Relaxed structures: P63/mmc Na3Sb(10-10) on P3221 SiO2(10-10)

1 cell of Na3Sb(10-10) on 2 of SiO2(10-10), with [1-210] along [0001]; the film is strained by +3.4% and +1.6% in the plane and −0.8% along its normal. The learned potential PET-MAD placed the film on the substrate, for up to three pairs of terminations. DFT then relaxed up to 6 Å on each side of the interface, with the rest of the substrate held and the rest of the film rigid, and the same atoms of each slab alone.

The interface (30 Na, 60 O, 10 Sb and 30 Si atoms), relaxed in r2SCAN+rVV10:
130
Lattice="0 5.3827 0 -9.748 0 0 0 0 56" pbc="T T F"
O -8.764 3.945 6.642
O -3.89 3.945 6.642
O -6.995 0.761 6.881
O -2.122 0.761 6.881
Si -8.28 5.165 7.431
Si -3.406 5.165 7.431
Si -5.91 1.584 7.649
Si -1.036 1.584 7.649
O -9.342 1.032 7.738
O -4.468 1.032 7.738
O -6.19 2.802 8.594
O -1.316 2.802 8.594
O -7.778 4.863 8.996
O -2.904 4.863 8.996
Si -7.112 3.586 9.691
Si -2.238 3.586 9.691
O -8.122 2.469 10.266
O -3.248 2.469 10.266
O -6.176 4.16 10.877
O -1.302 4.16 10.877
O -5.216 1.18 11.4
O -0.342 1.18 11.4
Si -8.619 1.802 11.645
Si -3.745 1.802 11.645
Si -6.179 0 11.946
Si -1.305 0 11.946
O -7.656 0.604 12.172
O -2.782 0.604 12.172
O -8.641 2.984 12.741
O -3.767 2.984 12.741
O -5.636 4.779 13.338
O -0.762 4.779 13.338
Si -9.575 3.588 13.907
Si -4.701 3.588 13.907
O -5.636 2.398 14.475
O -0.762 2.398 14.475
O -8.641 4.193 15.073
O -3.767 4.193 15.073
O -7.656 1.19 15.641
O -2.782 1.19 15.641
Si -6.179 1.794 15.867
Si -1.305 1.794 15.867
Si -8.616 0 16.167
Si -3.742 0 16.167
O -5.219 0.604 16.393
O -0.345 0.604 16.393
O -6.204 2.984 16.962
O -1.33 2.984 16.962
O -8.073 4.779 17.559
O -3.199 4.779 17.559
Si -7.138 3.588 18.128
Si -2.264 3.588 18.128
O -8.073 2.398 18.696
O -3.199 2.398 18.696
O -6.204 4.193 19.294
O -1.33 4.193 19.294
O -5.219 1.19 19.862
O -0.345 1.19 19.862
Si -8.616 1.794 20.088
Si -3.742 1.794 20.088
Si -6.179 0 20.388
Si -1.305 0 20.388
O -7.656 0.604 20.614
O -2.782 0.604 20.614
O -8.641 2.984 21.183
O -3.767 2.984 21.183
O -5.643 4.782 21.782
O -0.744 4.789 21.782
Si -4.705 3.593 22.341
Si -9.555 3.604 22.358
O -0.728 2.387 22.89
O -5.652 2.45 22.984
O -3.712 4.213 23.442
O -8.671 4.167 23.585
O -2.714 1.199 24.028
O -7.601 1.077 24.121
Si -1.263 1.851 24.302
Si -6.177 1.783 24.356
Si -3.679 0.014 24.523
Si -8.59 5.326 24.722
O -5.148 0.619 24.826
O -0.309 0.65 24.897
O -1.323 3.07 25.379
O -6.234 2.861 25.561
O -3.257 4.787 25.945
O -8.039 4.633 26.105
Si -2.349 3.599 26.619
Si -7.396 3.185 26.695
O -8.444 2.037 26.867
Na -0.768 1.499 27.063
O -3.109 2.294 27.077
Na -4.658 0.752 27.249
Na -8.059 0.315 28.185
Sb -1.356 4.66 28.722
Sb -6.267 3.192 29.15
Na -3.095 2.331 29.311
Na -9.264 2.726 29.961
Na -5.928 0.296 30.87
Na -1.252 0.062 31.469
Na -7.433 2.792 32.901
Na -4.194 2.792 32.899
Sb -0.938 2.79 32.892
Na -9.068 0.099 34.418
Sb -5.814 0.101 34.427
Na -2.56 0.101 34.418
Na -5.813 2.793 35.935
Na -0.939 2.791 35.935
Sb -0.938 0.099 37.443
Na -7.433 0.1 37.453
Na -4.194 0.101 37.451
Na -9.068 2.791 38.97
Sb -5.814 2.792 38.978
Na -2.56 2.793 38.969
Na -5.813 0.101 40.487
Na -0.939 0.099 40.486
Na -7.433 2.792 42.004
Na -4.194 2.792 42.002
Sb -0.938 2.79 41.995
Na -9.068 0.099 43.521
Sb -5.814 0.101 43.53
Na -2.56 0.101 43.521
Na -5.808 2.791 45
Na -0.934 2.788 45.066
Na -7.43 0.099 46.504
Na -4.199 0.101 46.494
Sb -0.94 0.101 46.703
Na -8.971 2.795 47.943
Na -2.657 2.793 47.943
Sb -5.813 2.804 48.034
Na -5.792 0.113 49.482

The strained slab of P63/mmc Na3Sb(10-10) alone (30 Na and 10 Sb atoms), relaxed in r2SCAN+rVV10:
40
Lattice="0 5.3827 0 -9.748 0 0 0 0 35.84" pbc="T T F"
Na -1.008 2.924 6.649
Sb -1.024 0.232 8.097
Na -7.616 0.22 8.186
Na -4.182 0.225 8.189
Sb -5.898 2.913 9.428
Na -9.157 2.912 9.636
Na -2.64 2.91 9.628
Na -5.897 0.218 11.064
Na -1.026 0.219 11.131
Na -7.519 2.912 12.61
Na -4.281 2.913 12.608
Sb -1.025 2.911 12.601
Na -9.154 0.22 14.127
Sb -5.9 0.221 14.136
Na -2.646 0.222 14.127
Na -5.9 2.913 15.644
Na -1.026 2.911 15.644
Na -7.519 0.221 17.162
Na -4.281 0.221 17.16
Sb -1.025 0.22 17.152
Na -9.154 2.911 18.679
Sb -5.9 2.913 18.687
Na -2.646 2.913 18.678
Na -5.9 0.222 20.196
Na -1.026 0.22 20.195
Na -7.519 2.912 21.713
Na -4.281 2.913 21.711
Sb -1.025 2.911 21.704
Na -9.154 0.22 23.23
Sb -5.9 0.221 23.239
Na -2.646 0.222 23.23
Na -5.895 2.912 24.709
Na -1.02 2.909 24.775
Na -7.516 0.219 26.213
Na -4.285 0.222 26.203
Sb -1.026 0.222 26.412
Na -9.058 2.915 27.652
Sb -5.899 2.924 27.743
Na -2.744 2.914 27.652
Na -5.879 0.234 29.191

The interface (30 Na, 60 O, 10 Sb and 30 Si atoms), relaxed in r2SCAN+rVV10:
130
Lattice="0 5.3827 0 -9.748 0 0 0 0 57.6" pbc="T T F"
O -5.275 4.505 6.879
O -0.401 4.505 6.879
Si -4.905 3.753 8.13
Si -0.031 3.753 8.13
O -5.613 2.419 8.672
O -0.739 2.419 8.672
O -8.673 4.196 9.226
O -3.799 4.196 9.226
O -7.62 1.178 9.816
O -2.746 1.178 9.816
Si -6.153 1.794 10.062
Si -1.279 1.794 10.062
Si -8.588 5.38 10.338
Si -3.714 5.38 10.338
O -5.193 0.599 10.568
O -0.319 0.599 10.568
O -6.186 2.972 11.164
O -1.312 2.972 11.164
O -8.052 4.76 11.721
O -3.178 4.76 11.721
Si -7.129 3.579 12.324
Si -2.255 3.579 12.324
O -8.072 2.396 12.889
O -3.198 2.396 12.889
O -6.204 4.193 13.489
O -1.33 4.193 13.489
O -5.219 1.19 14.057
O -0.345 1.19 14.057
Si -8.616 1.794 14.283
Si -3.742 1.794 14.283
Si -6.179 0 14.583
Si -1.305 0 14.583
O -7.656 0.604 14.809
O -2.782 0.604 14.809
O -8.641 2.984 15.378
O -3.767 2.984 15.378
O -5.636 4.779 15.976
O -0.762 4.779 15.976
Si -9.575 3.588 16.544
Si -4.701 3.588 16.544
O -5.636 2.398 17.112
O -0.762 2.398 17.112
O -8.641 4.193 17.71
O -3.767 4.193 17.71
O -7.656 1.19 18.278
O -2.782 1.19 18.278
Si -6.179 1.794 18.504
Si -1.305 1.794 18.504
Si -8.616 0 18.804
Si -3.742 0 18.804
O -5.219 0.604 19.03
O -0.345 0.604 19.03
O -6.204 2.984 19.599
O -1.33 2.984 19.599
O -8.073 4.779 20.197
O -3.199 4.779 20.197
Si -7.138 3.588 20.765
Si -2.264 3.588 20.765
O -8.073 2.398 21.333
O -3.199 2.398 21.333
O -6.204 4.193 21.931
O -1.33 4.193 21.931
O -5.219 1.19 22.499
O -0.345 1.19 22.499
Si -8.616 1.794 22.725
Si -3.742 1.794 22.725
Si -1.289 0.002 23.031
Si -6.2 5.362 23.024
O -7.652 0.607 23.249
O -2.785 0.604 23.265
O -8.621 2.977 23.838
O -3.72 3.013 23.804
O -5.795 4.582 24.398
O -0.668 4.845 24.393
Si -9.521 3.65 25.023
Si -4.631 3.622 24.977
O -0.827 2.558 25.541
O -5.15 2.151 25.708
O -3.813 4.686 25.903
O -8.575 4.213 26.213
Si -4.126 0.798 26.469
O -7.709 1.277 26.607
O -2.835 1.601 26.802
Si -1.246 1.981 27.01
O -0.521 0.526 27.098
Si -6.316 1.912 27.139
Si -8.699 0.091 27.297
O -5.291 0.68 27.57
O -6.334 3.249 27.893
O -0.962 2.917 28.227
Na -8.503 2.89 28.538
Na -1.848 4.714 29.238
Na -5.331 4.605 29.439
Sb -8.346 0.096 29.802
Na -0.744 2.273 30.705
Sb -3.705 2.371 31.079
Na -6.781 2.36 31.343
Na -3.623 5.075 32.526
Na -8.81 5.042 32.723
Sb -8.476 2.37 34.13
Na -5.223 2.372 34.14
Na -1.984 2.372 34.138
Na -6.857 5.061 35.657
Sb -3.603 5.063 35.665
Na -0.349 5.064 35.656
Na -8.477 2.37 37.173
Na -3.603 2.372 37.174
Sb -8.476 5.061 38.682
Na -5.223 5.063 38.691
Na -1.984 5.063 38.689
Na -6.857 2.37 40.208
Sb -3.603 2.372 40.217
Na -0.349 2.372 40.208
Na -8.477 5.062 41.725
Na -3.603 5.064 41.725
Sb -8.476 2.37 43.234
Na -5.223 2.372 43.243
Na -1.984 2.372 43.241
Na -6.857 5.061 44.76
Sb -3.603 5.063 44.769
Na -0.349 5.064 44.76
Na -3.598 2.371 46.238
Na -8.471 2.368 46.304
Na -5.219 5.061 47.743
Na -1.988 5.064 47.732
Sb -8.477 5.064 47.942
Na -6.761 2.375 49.182
Na -0.447 2.373 49.181
Sb -3.603 2.383 49.272
Na -3.582 5.075 50.721
